Relaxed structures from a DFT study of the reaction C5HF6O2* + H2 → Hhfac + H* at a full inhibitor layer of hexafluoroacetylacetone (enol) (bound by Hhfac → C5HO2F6* + ½ H2; 2.7 per nm²) on bare Cu(111)

They can include metastable forms and reference structures, such as a clean host or a free molecule. Learned potentials proposed many of the starting structures, and made any amorphous part.

A slab (C15Cu108F18H4O6), relaxed in r2SCAN+rVV10 with the first 54 atoms held:
151
Lattice="13.0813 0 0 -6.5407 11.3288 0 0 0 27.5" pbc="T T F"
Cu 2.907 0 6
Cu 7.267 0 6
Cu 11.628 0 6
Cu 0.727 1.259 6
Cu 5.087 1.259 6
Cu 9.448 1.259 6
Cu -1.454 2.518 6
Cu 2.907 2.518 6
Cu 7.267 2.518 6
Cu 0.727 3.776 6
Cu 5.087 3.776 6
Cu 9.448 3.776 6
Cu -1.454 5.035 6
Cu 2.907 5.035 6
Cu 7.267 5.035 6
Cu -3.634 6.294 6
Cu 0.727 6.294 6
Cu 5.087 6.294 6
Cu -1.454 7.552 6
Cu 2.907 7.552 6
Cu 7.267 7.552 6
Cu -3.634 8.811 6
Cu 0.727 8.811 6
Cu 5.087 8.811 6
Cu -5.814 10.07 6
Cu -1.454 10.07 6
Cu 2.907 10.07 6
Cu 1.454 0 8.056
Cu 5.814 0 8.056
Cu 10.174 0 8.056
Cu -0.727 1.259 8.056
Cu 3.634 1.259 8.056
Cu 7.994 1.259 8.056
Cu 1.454 2.518 8.056
Cu 5.814 2.518 8.056
Cu 10.174 2.518 8.056
Cu -0.727 3.776 8.056
Cu 3.634 3.776 8.056
Cu 7.994 3.776 8.056
Cu -2.907 5.035 8.056
Cu 1.454 5.035 8.056
Cu 5.814 5.035 8.056
Cu -0.727 6.294 8.056
Cu 3.634 6.294 8.056
Cu 7.994 6.294 8.056
Cu -2.907 7.552 8.056
Cu 1.454 7.552 8.056
Cu 5.814 7.552 8.056
Cu -5.087 8.811 8.056
Cu -0.727 8.811 8.056
Cu 3.634 8.811 8.056
Cu -2.907 10.07 8.056
Cu 1.454 10.07 8.056
Cu 5.814 10.07 8.056
Cu 2.178 1.241 10.108
Cu 6.543 1.242 10.117
Cu 10.887 1.246 10.097
Cu 0.001 2.502 10.093
Cu 4.354 2.502 10.119
Cu 8.72 2.504 10.136
Cu 2.171 3.76 10.094
Cu 6.535 3.76 10.103
Cu 10.878 3.768 10.109
Cu -0.011 5.029 10.078
Cu 4.355 5.016 10.101
Cu 8.711 5.003 10.119
Cu -2.19 6.284 10.086
Cu 2.169 6.285 10.083
Cu 6.533 6.27 10.09
Cu -0.008 7.54 10.085
Cu 4.347 7.538 10.074
Cu -4.362 7.554 10.11
Cu -2.204 8.805 10.134
Cu 2.176 8.813 10.099
Cu 6.537 8.814 10.101
Cu -0.006 10.063 10.106
Cu 4.346 10.063 10.098
Cu -6.533 11.316 10.123
Cu -2.192 11.309 10.097
Cu 2.18 11.315 10.051
Cu -4.373 10.049 10.158
Cu 0.675 1.284 12.143
Cu 5.109 1.268 12.109
Cu 7.273 2.475 12.139
Cu 11.624 2.502 12.098
Cu 2.901 2.574 12.134
Cu 0.697 3.808 12.102
Cu -1.445 5.033 12.114
Cu 2.877 5.051 12.125
Cu 7.266 5.071 12.135
Cu 0.721 6.281 12.134
Cu 5.051 6.306 12.107
Cu 9.453 6.267 12.103
Cu -1.436 7.514 12.119
Cu 2.887 7.537 12.122
Cu 7.229 7.517 12.097
Cu 0.731 8.758 12.12
Cu 5.038 8.779 12.093
Cu -1.399 10.016 12.139
Cu -3.647 11.303 12.12
Cu 0.777 11.29 12.14
Cu 5.074 11.31 12.115
Cu 9.459 1.199 12.157
Cu 5.041 3.801 12.154
Cu 9.461 3.766 12.213
Cu -3.648 8.755 12.237
Cu 2.897 10.04 12.183
Cu 7.222 10.022 12.202
H 2.185 11.311 13.136
O 4.464 0.025 13.707
O 6.538 3.739 13.725
O 2.045 1.337 13.757
O 9.414 3.325 14.17
O -3.507 8.8 14.236
O 7.043 10.225 14.187
C 4.307 0.036 14.977
C 2.106 1.072 14.997
C 6.607 3.89 15
F -2.89 6.191 14.965
F -0.167 1.729 15.069
C -4.133 8.191 15.145
C 6.79 9.373 15.076
F 4.299 3.446 15.241
F 4.925 5.523 15.222
F 4.623 8.424 15.156
F -0.497 9.77 15.2
C 9.007 3.426 15.343
F 4.758 10.575 15.383
C 5.274 4.289 15.632
C 7.635 8.378 15.574
C 3.19 0.494 15.656
F 6.475 0.5 15.722
C 5.369 9.428 15.675
C 0.898 1.504 15.836
C 7.713 3.741 15.804
C -1.018 10.868 15.756
C -3.283 7.129 15.859
F -1.861 3.758 16.128
F 10.335 1.798 16.402
C 10.082 3.117 16.405
F -2.18 7.678 16.374
H 7.266 7.757 16.378
F 1.188 2.641 16.493
H 3.151 0.388 16.73
F 0.574 0.579 16.755
F 9.155 6.488 16.845
H 7.577 3.854 16.868
F 5.3 4.293 16.966
F 5.372 9.276 17.005
F -1.29 10.608 17.036
F 9.707 3.46 17.646
